Relaxed structures from a DFT study of O on Te's site at the coherent twin boundary on (111) in ZnTe (F-43m)

They can include metastable forms and reference structures, such as a clean host or a free molecule. Learned potentials proposed many of the starting structures, and made any amorphous part.

A guest at one site (OTe119Zn120), relaxed in r2SCAN:
240
Lattice="12.9704 -7.4884 0 0 14.9769 0 0 0 35.3345" pbc="T T T"
Zn 6.485 -3.74 0.005
Zn 10.812 -3.748 0.005
Zn 4.323 -0.002 0.001
Zn 8.646 -0.001 0.001
Zn 2.16 3.743 0
Zn 6.485 3.743 0.001
Zn 10.804 3.74 0.005
Zn 0.004 7.485 0.005
Zn 4.323 7.487 0.001
Zn 8.641 7.485 0.005
Zn 2.16 11.237 0.005
Zn -0.001 14.976 0.001
Te 10.816 -3.752 2.658
Te 6.485 -3.735 2.658
Te 4.322 -0.002 2.653
Te 8.648 -0.002 2.653
Te 2.16 3.743 2.653
Te 6.485 3.743 2.654
Te 10.799 3.737 2.658
Te 0.009 7.483 2.658
Te 4.322 7.489 2.653
Te 8.636 7.483 2.658
Te 12.967 7.486 2.653
Te 2.16 11.242 2.658
Zn 10.811 -1.251 3.536
Zn 4.322 2.495 3.528
Zn 10.804 6.237 3.536
Zn -0.001 9.983 3.534
Zn 4.322 9.988 3.536
Zn 8.646 9.983 3.534
Zn 2.159 -1.237 3.557
Zn 6.486 -1.237 3.557
Zn 0.009 2.487 3.557
Zn 8.636 2.487 3.557
Zn 2.172 6.235 3.557
Zn 6.473 6.235 3.557
Te 10.81 -1.251 6.183
Te 2.162 -1.225 6.213
Te 6.482 -1.225 6.213
Te 0.021 2.484 6.213
Te 4.322 2.495 6.184
Te 8.623 2.484 6.213
Te 12.969 2.495 6.183
Te 2.181 6.225 6.213
Te 6.464 6.225 6.213
Te 10.805 6.237 6.183
Te 4.322 9.986 6.183
Te 8.646 9.983 6.183
Zn 10.811 -6.241 7.071
Zn 4.322 -2.496 7.077
Zn 8.644 -2.495 7.071
Zn 10.804 1.248 7.072
Zn 0 4.99 7.077
Zn 8.644 4.99 7.077
Zn 2.162 8.732 7.071
Zn 6.483 8.732 7.072
Zn 0.001 12.482 7.071
Zn 2.199 1.269 7.152
Zn 6.446 1.269 7.152
Zn 4.322 4.947 7.152
Te 10.813 -6.241 9.727
Te 4.322 -2.488 9.728
Te 8.641 -2.493 9.727
Te 10.8 1.248 9.728
Te 0.007 4.985 9.729
Te 8.636 4.985 9.729
Te 2.162 8.729 9.727
Te 6.482 8.728 9.728
Te 0.003 12.483 9.728
Te 2.242 1.294 9.841
Te 6.4 1.294 9.842
Te 4.321 4.895 9.842
Zn 10.815 -1.255 10.596
Zn 2.152 -1.233 10.614
Zn 6.491 -1.232 10.614
Zn 0.009 2.479 10.614
Zn 8.633 2.479 10.614
Zn 12.968 2.494 10.61
Zn 2.179 6.236 10.614
Zn 6.464 6.236 10.614
Zn 10.799 6.234 10.596
Zn 4.321 9.992 10.596
Zn 8.645 9.983 10.61
Zn 4.321 2.494 11.145
Te 10.819 -1.257 13.239
Te 2.236 -1.126 13.246
Te 6.407 -1.126 13.247
Te 0.143 2.498 13.247
O 4.321 2.494 13.235
Te 8.499 2.499 13.247
Te 2.228 6.111 13.247
Te 6.414 6.11 13.247
Te 10.794 6.232 13.239
Te 4.322 9.997 13.239
Te 12.968 2.495 13.252
Te 8.645 9.983 13.252
Zn 4.321 0.518 13.931
Zn 2.609 3.483 13.931
Zn 6.031 3.482 13.93
Zn 10.877 -3.766 14.105
Zn 6.465 -3.675 14.105
Zn 8.643 -0.001 14.095
Zn 10.735 3.723 14.105
Zn 0.05 7.436 14.105
Zn 8.592 7.435 14.105
Zn 4.321 7.485 14.095
Zn 2.178 11.302 14.105
Zn -0.001 14.976 14.095
Te 4.322 0.084 16.623
Te 2.234 3.7 16.623
Te 6.409 3.7 16.623
Te 10.822 -3.76 16.748
Te 6.488 -3.725 16.748
Te 8.642 0 16.75
Te 10.792 3.728 16.748
Te 0.018 7.481 16.748
Te 8.625 7.481 16.748
Te 2.155 11.251 16.748
Te 0.001 0 16.75
Te 4.322 7.483 16.75
Zn 8.661 -2.491 17.629
Zn 4.321 -2.434 17.551
Zn 10.809 1.229 17.629
Zn 2.176 1.256 17.626
Zn 6.466 1.256 17.626
Zn 0.053 4.959 17.551
Zn 4.321 4.972 17.626
Zn 8.589 4.959 17.551
Zn 12.952 4.998 17.629
Zn 2.174 8.746 17.629
Zn 6.469 8.746 17.629
Zn 10.804 8.717 17.629
Te 4.322 -2.466 20.223
Te 0.025 4.975 20.223
Te 8.618 4.975 20.223
Te 8.653 -2.499 20.277
Te 2.163 1.248 20.269
Te 6.481 1.248 20.269
Te 10.812 1.241 20.277
Te 4.322 4.988 20.269
Te 12.961 4.989 20.277
Te 2.162 8.743 20.277
Te 6.481 8.743 20.277
Te 10.801 8.729 20.277
Zn 10.832 -1.264 21.139
Zn 10.781 6.224 21.138
Zn 4.322 10.013 21.139
Zn 6.484 -1.248 21.151
Zn -0.001 2.494 21.151
Zn 4.321 2.495 21.162
Zn 8.644 2.494 21.151
Zn 12.968 2.495 21.165
Zn 2.161 6.239 21.151
Zn 6.482 6.239 21.151
Zn 8.645 9.983 21.165
Zn 2.159 13.729 21.151
Te 12.969 -4.993 23.803
Te 10.817 -1.255 23.795
Te 6.483 -1.249 23.803
Te 4.322 2.495 23.811
Te 8.645 2.495 23.803
Te 12.969 2.495 23.814
Te 2.16 6.239 23.803
Te 6.484 6.239 23.803
Te 10.797 6.233 23.795
Te 4.322 9.995 23.795
Te 8.645 9.983 23.814
Te 2.161 13.728 23.803
Zn 6.483 -3.743 24.702
Zn 10.809 -3.746 24.702
Zn 4.322 -0.002 24.702
Zn 8.651 -0.005 24.688
Zn 2.159 3.743 24.701
Zn 6.484 3.743 24.702
Zn 10.805 3.742 24.702
Zn 0 7.486 24.702
Zn 4.322 7.494 24.688
Zn 8.644 7.486 24.702
Zn 12.963 7.484 24.688
Zn 2.161 11.233 24.702
Te 6.484 -3.745 27.363
Te 10.808 -3.745 27.363
Te 4.322 -0.002 27.363
Te 8.648 -0.002 27.353
Te 2.16 3.744 27.363
Te 6.485 3.744 27.363
Te 10.807 3.743 27.363
Te -0.001 7.487 27.363
Te 4.322 7.49 27.354
Te 8.646 7.487 27.363
Te 12.967 7.486 27.353
Te 2.161 11.232 27.363
Zn 8.646 -4.993 28.255
Zn 12.969 -4.996 28.254
Zn 6.487 -1.248 28.254
Zn 10.807 -1.249 28.255
Zn 4.322 2.495 28.254
Zn 8.646 2.493 28.254
Zn 2.163 6.241 28.254
Zn 6.482 6.241 28.254
Zn 10.808 6.24 28.255
Zn -0.001 9.984 28.255
Zn 4.323 9.983 28.255
Zn 2.158 13.729 28.254
Te 12.969 -4.995 30.905
Te 6.486 -1.249 30.905
Te 10.807 -1.249 30.905
Te 4.322 2.495 30.905
Te 8.647 2.494 30.905
Te 2.162 6.241 30.905
Te 6.483 6.241 30.905
Te 10.808 6.239 30.905
Te -0.001 9.984 30.906
Te 4.322 9.983 30.905
Te 8.646 9.983 30.906
Te 2.159 13.728 30.905
Zn 4.323 -2.496 31.792
Zn 8.647 -2.498 31.797
Zn 2.161 1.247 31.794
Zn 6.484 1.247 31.794
Zn 10.809 1.246 31.797
Zn 0 4.991 31.792
Zn 4.323 4.991 31.794
Zn 8.645 4.991 31.792
Zn 12.968 4.991 31.797
Zn 2.161 8.736 31.797
Zn 6.484 8.737 31.797
Zn 10.807 8.735 31.797
Te 4.322 -2.497 34.445
Te 8.649 -2.498 34.449
Te 2.161 1.247 34.447
Te 6.484 1.247 34.447
Te 10.81 1.245 34.449
Te 0 4.991 34.445
Te 4.322 4.991 34.447
Te 8.645 4.991 34.445
Te 12.966 4.99 34.45
Te 2.161 8.739 34.45
Te 6.483 8.739 34.45
Te 10.805 8.733 34.449

A guest at one site (OTe119Zn120), relaxed in r2SCAN:
240
Lattice="12.9704 -7.4884 0 0 14.9769 0 0 0 35.3345" pbc="T T T"
Zn 6.491 -3.747 -0.001
Zn 10.825 -3.721 0.038
Zn 4.336 -0.026 0.038
Zn 8.647 0 0.015
Zn 6.481 3.741 -0.001
Zn 10.781 3.747 0.038
Zn 2.146 3.767 0.038
Zn 0 7.494 -0.001
Zn 4.324 7.488 0.015
Zn 8.636 7.463 0.038
Zn 2.19 11.235 0.037
Te 6.47 -3.735 2.637
Te 6.501 3.753 2.637
Te 0 7.471 2.637
Te 10.908 -3.889 2.66
Te 4.149 -0.014 2.66
Te 8.647 0 2.653
Te 2.063 3.599 2.66
Te 10.884 3.903 2.659
Te 4.324 7.488 2.653
Te 8.823 7.474 2.66
Te 2.087 11.391 2.659
O 0.001 0 3.125
Zn 8.652 -4.995 3.483
Zn 10.826 -1.337 3.498
Zn 6.401 -1.218 3.498
Zn 1.662 -0.959 3.487
Zn 0.001 1.919 3.487
Zn 4.32 2.494 3.483
Zn 8.716 2.555 3.498
Zn 2.146 6.151 3.498
Zn 6.571 6.271 3.498
Zn 11.31 6.529 3.486
Zn 0 9.99 3.483
Zn 4.255 10.043 3.498
Te 8.656 -4.997 6.144
Te 10.806 -1.263 6.144
Te 2.119 -1.223 6.126
Te 6.474 -1.238 6.144
Te 0 2.446 6.126
Te 4.316 2.491 6.144
Te 8.662 2.502 6.144
Te 2.165 6.225 6.144
Te 6.498 6.25 6.144
Te 10.852 6.265 6.126
Te 0 9.994 6.144
Te 4.309 9.99 6.144
Zn 4.294 -2.478 6.995
Zn 8.636 -2.505 7.025
Zn 10.823 1.243 7.025
Zn 6.484 1.263 7.025
Zn 0 4.957 6.996
Zn 4.335 4.983 7.025
Zn 8.678 5.01 6.995
Zn 2.149 8.731 7.025
Zn 6.488 8.751 7.025
Zn 10.819 -6.246 7.07
Zn 2.152 1.242 7.07
Zn 0 12.493 7.07
Te 10.804 -6.238 9.718
Te 4.312 -2.489 9.667
Te 8.64 -2.495 9.686
Te 10.812 1.241 9.686
Te 2.166 1.251 9.718
Te 6.49 1.254 9.686
Te 0 4.978 9.667
Te 4.331 4.994 9.686
Te 8.659 4.999 9.667
Te 2.159 8.73 9.686
Te 6.481 8.742 9.686
Te 0 12.476 9.718
Zn 8.638 -4.987 10.583
Zn 10.812 -1.258 10.566
Zn 2.163 -1.249 10.589
Zn 6.475 -1.246 10.566
Zn 0 2.498 10.589
Zn 4.333 2.502 10.583
Zn 8.654 2.504 10.566
Zn 2.159 6.231 10.566
Zn 6.495 6.243 10.566
Zn 10.808 6.24 10.589
Zn 0 9.974 10.583
Zn 4.317 9.992 10.566
Te 8.643 -4.99 13.23
Te 10.81 -1.251 13.217
Te 2.164 -1.249 13.235
Te 6.482 -1.247 13.217
Te 0 2.498 13.235
Te 4.328 2.499 13.23
Te 8.649 2.499 13.217
Te 2.161 6.237 13.217
Te 6.489 6.241 13.217
Te 10.807 6.24 13.235
Te 0 9.98 13.23
Te 4.321 9.988 13.217
Zn 6.481 -3.741 14.107
Zn 10.806 -3.743 14.11
Zn 0 0 14.112
Zn 4.326 0.002 14.111
Zn 8.647 0 14.096
Zn 2.164 3.746 14.111
Zn 6.49 3.747 14.107
Zn 10.809 3.742 14.111
Zn 0 7.483 14.107
Zn 4.324 7.489 14.096
Zn 8.645 7.49 14.11
Zn 2.162 11.23 14.11
Te 8.647 0 16.75
Te 4.324 7.489 16.75
Te 6.483 -3.742 16.757
Te 10.808 -3.743 16.76
Te 0 0 16.763
Te 4.325 0.001 16.761
Te 2.163 3.745 16.76
Te 6.488 3.746 16.757
Te 10.809 3.743 16.76
Te 0 7.486 16.757
Te 8.646 7.49 16.76
Te 2.162 11.232 16.76
Zn 10.808 -6.24 17.643
Zn 4.323 -2.495 17.643
Zn 8.645 -2.494 17.639
Zn 2.163 1.249 17.643
Zn 6.488 1.249 17.639
Zn 10.808 1.246 17.639
Zn 0 4.992 17.643
Zn 4.326 4.994 17.639
Zn 8.648 4.993 17.643
Zn 2.163 8.734 17.639
Zn 6.483 8.738 17.639
Zn 0 12.48 17.643
Te 10.809 -6.24 20.293
Te 4.324 -2.496 20.293
Te 8.646 -2.495 20.29
Te 2.162 1.249 20.293
Te 6.487 1.249 20.29
Te 10.809 1.247 20.29
Te 0 4.993 20.293
Te 4.325 4.993 20.29
Te 8.647 4.993 20.293
Te 2.162 8.736 20.29
Te 6.484 8.737 20.29
Te 0 12.481 20.293
Zn 8.646 -4.991 21.174
Zn 2.162 -1.248 21.176
Zn 6.485 -1.247 21.174
Zn 10.808 -1.248 21.174
Zn 0 2.497 21.175
Zn 4.325 2.497 21.174
Zn 8.648 2.496 21.174
Zn 2.163 6.24 21.174
Zn 6.485 6.242 21.174
Zn 10.809 6.241 21.175
Zn 0 9.984 21.174
Zn 4.323 9.985 21.174
Te 8.646 -4.991 23.824
Te 2.163 -1.248 23.826
Te 6.486 -1.247 23.824
Te 10.808 -1.248 23.824
Te 0 2.497 23.826
Te 4.325 2.497 23.824
Te 8.647 2.496 23.824
Te 2.163 6.241 23.824
Te 6.485 6.241 23.824
Te 10.808 6.24 23.826
Te 0 9.984 23.824
Te 4.324 9.984 23.824
Zn 6.484 -3.743 24.713
Zn 10.808 -3.743 24.713
Zn 0 0 24.71
Zn 4.325 0.001 24.713
Zn 8.647 0 24.714
Zn 2.163 3.745 24.713
Zn 6.486 3.745 24.713
Zn 10.809 3.743 24.713
Zn 0 7.488 24.713
Zn 4.324 7.489 24.714
Zn 8.646 7.489 24.713
Zn 2.162 11.232 24.713
Te 6.483 -3.743 27.373
Te 10.807 -3.742 27.374
Te 0 0 27.37
Te 4.327 0.001 27.373
Te 8.647 0 27.374
Te 2.164 3.747 27.373
Te 6.488 3.746 27.373
Te 10.808 3.742 27.373
Te 0 7.486 27.373
Te 4.324 7.489 27.374
Te 8.645 7.489 27.373
Te 2.163 11.23 27.373
Zn 8.645 -4.991 28.257
Zn 2.163 -1.248 28.252
Zn 6.488 -1.248 28.266
Zn 10.808 -1.246 28.266
Zn 0.001 2.497 28.252
Zn 4.327 2.498 28.257
Zn 8.646 2.494 28.266
Zn 2.163 6.243 28.266
Zn 6.483 6.241 28.266
Zn 10.808 6.24 28.252
Zn 0.001 9.982 28.257
Zn 4.325 9.983 28.266
Te 8.638 -4.987 30.906
Te 2.166 -1.25 30.901
Te 6.49 -1.25 30.914
Te 10.808 -1.243 30.914
Te 0 2.5 30.901
Te 4.333 2.502 30.906
Te 8.643 2.493 30.914
Te 2.163 6.246 30.914
Te 6.481 6.238 30.914
Te 10.805 6.238 30.901
Te 0 9.974 30.906
Te 4.328 9.981 30.914
Zn 10.8 -6.235 31.759
Zn 4.329 -2.499 31.792
Zn 8.654 -2.494 31.809
Zn 6.484 1.241 31.809
Zn 2.171 1.254 31.759
Zn 10.804 1.253 31.809
Zn 0 4.998 31.793
Zn 4.317 4.994 31.809
Zn 8.643 4.99 31.792
Zn 2.167 8.742 31.809
Zn 6.488 8.73 31.809
Zn 0 12.47 31.758
Te 10.768 -6.217 34.424
Te 4.33 -2.5 34.438
Te 2.203 1.271 34.424
Te 0 4.999 34.438
Te 8.641 4.989 34.438
Te 0 12.434 34.424
Te 8.658 -2.499 34.458
Te 6.477 1.24 34.458
Te 10.806 1.259 34.458
Te 4.313 4.989 34.458
Te 2.165 8.747 34.458
Te 6.494 8.728 34.458
Zn 0 0 34.806

A guest at one site (OTe119Zn120), relaxed in r2SCAN:
240
Lattice="12.9704 -7.4884 0 0 14.9769 0 0 0 35.3345" pbc="T T T"
Zn 10.817 -3.762 0.007
Zn 2.15 11.249 0.007
Zn 0.16 0.092 0.537
O 0.423 0.244 2.462
Te 10.922 -3.887 2.641
Te 8.649 -0.065 2.634
Te 4.276 0.014 2.616
Te 12.958 -0.005 2.627
Te 2.15 3.696 2.616
Te 10.805 3.686 2.613
Te 6.498 3.752 2.63
Te 4.268 7.523 2.635
Te 8.594 7.516 2.613
Te 6.475 11.225 2.627
Te 2.094 11.402 2.641
Zn 1.807 -0.878 3.249
Zn 0.143 2.004 3.25
Zn 8.671 -4.951 3.512
Zn 6.431 -1.256 3.499
Zn 10.838 -1.349 3.496
Zn 8.626 2.433 3.511
Zn 4.333 2.502 3.484
Zn 2.127 6.198 3.499
Zn 6.42 6.255 3.511
Zn 0.047 9.985 3.512
Zn 4.251 10.061 3.496
Zn 10.356 5.979 3.684
Te 12.963 -5.09 5.985
Te 2.074 13.772 5.985
Te 6.447 -1.254 6.143
Te 10.787 -1.285 6.141
Te 4.294 2.479 6.142
Te 2.137 6.21 6.143
Te 4.28 9.985 6.141
Te 8.627 2.472 6.156
Te 12.95 2.477 6.152
Te 6.454 6.235 6.156
Te 10.788 6.229 6.204
Te 8.62 9.977 6.152
Zn 10.81 -6.206 7.019
Zn 12.949 -2.59 6.95
Zn 8.609 -2.505 7.035
Zn 2.116 1.222 7.028
Zn 6.447 1.239 7.037
Zn 10.792 1.216 7.034
Zn 4.297 4.964 7.037
Zn 2.135 8.709 7.035
Zn 6.449 8.739 7.034
Zn 0.03 12.465 7.019
Zn 4.231 12.51 6.95
Zn 8.598 4.964 7.06
Te 12.947 -2.537 9.634
Te 4.276 12.482 9.635
Te 8.617 -2.506 9.691
Te 2.14 1.236 9.682
Te 6.462 1.237 9.693
Te 10.791 1.228 9.691
Te 4.302 4.979 9.693
Te 8.621 4.978 9.707
Te 12.955 4.982 9.677
Te 2.138 8.715 9.69
Te 6.459 8.731 9.691
Te 10.792 8.729 9.677
Zn 12.954 -5.008 10.579
Zn 6.441 -1.265 10.562
Zn 10.8 -1.278 10.56
Zn 4.3 2.483 10.58
Zn 8.628 2.474 10.585
Zn 12.951 2.485 10.574
Zn 2.124 6.211 10.562
Zn 6.456 6.235 10.585
Zn 10.793 6.232 10.57
Zn 4.293 9.992 10.56
Zn 8.627 9.974 10.574
Zn 2.14 13.722 10.579
Te 12.955 -5.002 13.225
Te 6.462 -1.262 13.214
Te 10.797 -1.263 13.212
Te 4.306 2.486 13.228
Te 8.631 2.485 13.23
Te 12.954 2.488 13.223
Te 2.138 6.227 13.214
Te 6.467 6.233 13.23
Te 10.794 6.232 13.22
Te 4.305 9.982 13.212
Te 8.632 9.975 13.223
Te 2.146 13.72 13.225
Zn 10.794 -3.754 14.112
Zn 4.308 -0.01 14.114
Zn 8.63 -0.018 14.1
Zn 12.953 -0.01 14.108
Zn 2.145 3.736 14.114
Zn 6.468 3.734 14.114
Zn 10.794 3.736 14.111
Zn 4.3 7.483 14.1
Zn 8.633 7.48 14.111
Zn 12.955 7.48 14.112
Zn 2.146 11.224 14.111
Zn 6.468 11.222 14.108
Te 10.798 -3.75 16.761
Te 4.314 -0.006 16.763
Te 8.636 -0.009 16.754
Te 12.96 -0.006 16.759
Te 2.151 3.739 16.763
Te 6.475 3.738 16.764
Te 10.799 3.739 16.761
Te 4.31 7.484 16.754
Te 8.637 7.483 16.761
Te 12.96 7.482 16.761
Te 2.152 11.226 16.761
Te 6.475 11.226 16.759
Zn 8.637 -2.502 17.65
Zn 12.96 -2.501 17.649
Zn 2.152 1.243 17.649
Zn 6.478 1.241 17.649
Zn 10.797 1.241 17.646
Zn 4.313 4.989 17.649
Zn 8.638 4.987 17.649
Zn 12.961 4.987 17.65
Zn 2.151 8.731 17.65
Zn 6.473 8.73 17.646
Zn 10.799 8.731 17.65
Zn 4.314 12.474 17.649
Te 8.644 -2.497 20.3
Te 12.967 -2.498 20.299
Te 2.158 1.246 20.299
Te 6.483 1.245 20.3
Te 10.805 1.245 20.297
Te 4.32 4.992 20.3
Te 8.644 4.991 20.299
Te 12.967 4.99 20.299
Te 2.159 8.735 20.3
Te 6.481 8.735 20.297
Te 10.806 8.735 20.299
Te 4.32 12.479 20.299
Zn 12.968 -4.994 21.187
Zn 6.482 -1.251 21.19
Zn 10.807 -1.249 21.189
Zn 4.321 2.495 21.185
Zn 8.645 2.495 21.188
Zn 12.967 2.494 21.186
Zn 2.158 6.239 21.19
Zn 6.483 6.239 21.188
Zn 10.806 6.239 21.187
Zn 4.321 9.984 21.189
Zn 8.644 9.983 21.186
Zn 2.159 13.727 21.187
Te 8.653 -4.991 23.836
Te 2.166 -1.246 23.837
Te 6.489 -1.249 23.84
Te 10.816 -1.245 23.84
Te 0.004 2.498 23.837
Te 4.326 2.497 23.836
Te 8.653 2.5 23.838
Te 2.163 6.243 23.84
Te 6.492 6.243 23.838
Te 10.814 6.243 23.837
Te 0.005 9.989 23.836
Te 4.33 9.989 23.84
Zn 6.496 -3.745 24.738
Zn 10.814 -3.742 24.732
Zn 0.005 0.003 24.73
Zn 4.328 0.002 24.732
Zn 8.652 0.002 24.725
Zn 2.166 3.746 24.732
Zn 6.488 3.745 24.728
Zn 10.816 3.749 24.732
Zn 0.005 7.498 24.738
Zn 4.328 7.491 24.725
Zn 8.655 7.492 24.733
Zn 2.166 11.236 24.732
Te 6.514 -3.747 27.4
Te 10.824 -3.736 27.392
Te 0.014 0.008 27.39
Te 4.334 0.003 27.392
Te 8.659 0.006 27.382
Te 6.49 3.747 27.387
Te 2.17 3.751 27.392
Te 10.823 3.757 27.393
Te 0.012 7.514 27.4
Te 4.335 7.495 27.382
Te 8.666 7.494 27.393
Te 2.176 11.241 27.392
Zn 8.679 -4.994 28.31
Zn 2.171 -1.242 28.288
Zn 6.5 -1.246 28.275
Zn 10.824 -1.236 28.275
Zn 0.011 2.501 28.288
Zn 4.329 2.499 28.288
Zn 8.659 2.504 28.266
Zn 6.498 6.246 28.266
Zn 2.172 6.251 28.275
Zn 10.828 6.251 28.292
Zn 0.014 10.013 28.31
Zn 4.341 9.991 28.275
Te 2.179 -1.237 30.938
Te 6.509 -1.245 30.92
Te 10.83 -1.232 30.92
Te 0.018 2.505 30.938
Te 4.328 2.499 30.937
Te 8.666 2.506 30.91
Te 2.176 6.259 30.92
Te 6.503 6.252 30.91
Te 10.834 6.255 30.946
Te 4.349 9.995 30.92
Te 8.708 -5.004 30.966
Te 0.02 10.043 30.966
Zn 4.345 -2.487 31.811
Zn 8.674 -2.492 31.803
Zn 2.163 1.248 31.841
Zn 6.506 1.256 31.791
Zn 10.832 1.266 31.799
Zn 0.019 5.006 31.811
Zn 4.341 5.006 31.791
Zn 8.663 5.002 31.79
Zn 6.513 8.748 31.799
Zn 2.179 8.757 31.803
Zn 10.877 -6.254 31.907
Zn 0.022 12.546 31.907
Te 8.677 -2.492 34.45
Te 6.522 1.26 34.437
Te 10.837 1.271 34.446
Te 4.352 5.019 34.437
Te 8.664 5.002 34.436
Te 6.519 8.749 34.446
Te 2.18 8.76 34.45
Te 4.331 -2.482 34.452
Te 2.17 1.253 34.495
Te 0.016 4.992 34.452
Te 10.946 -6.287 34.583
Te 0.028 12.623 34.583
Zn 6.498 -3.723 35.312
Zn 4.357 0.033 35.315
Zn 8.677 0.008 35.323
Zn 2.207 3.757 35.315
Zn 6.501 3.753 35.316
Zn 10.849 3.783 35.283
Zn 0.024 7.489 35.312
Zn 4.345 7.511 35.323
Zn 8.701 7.504 35.283
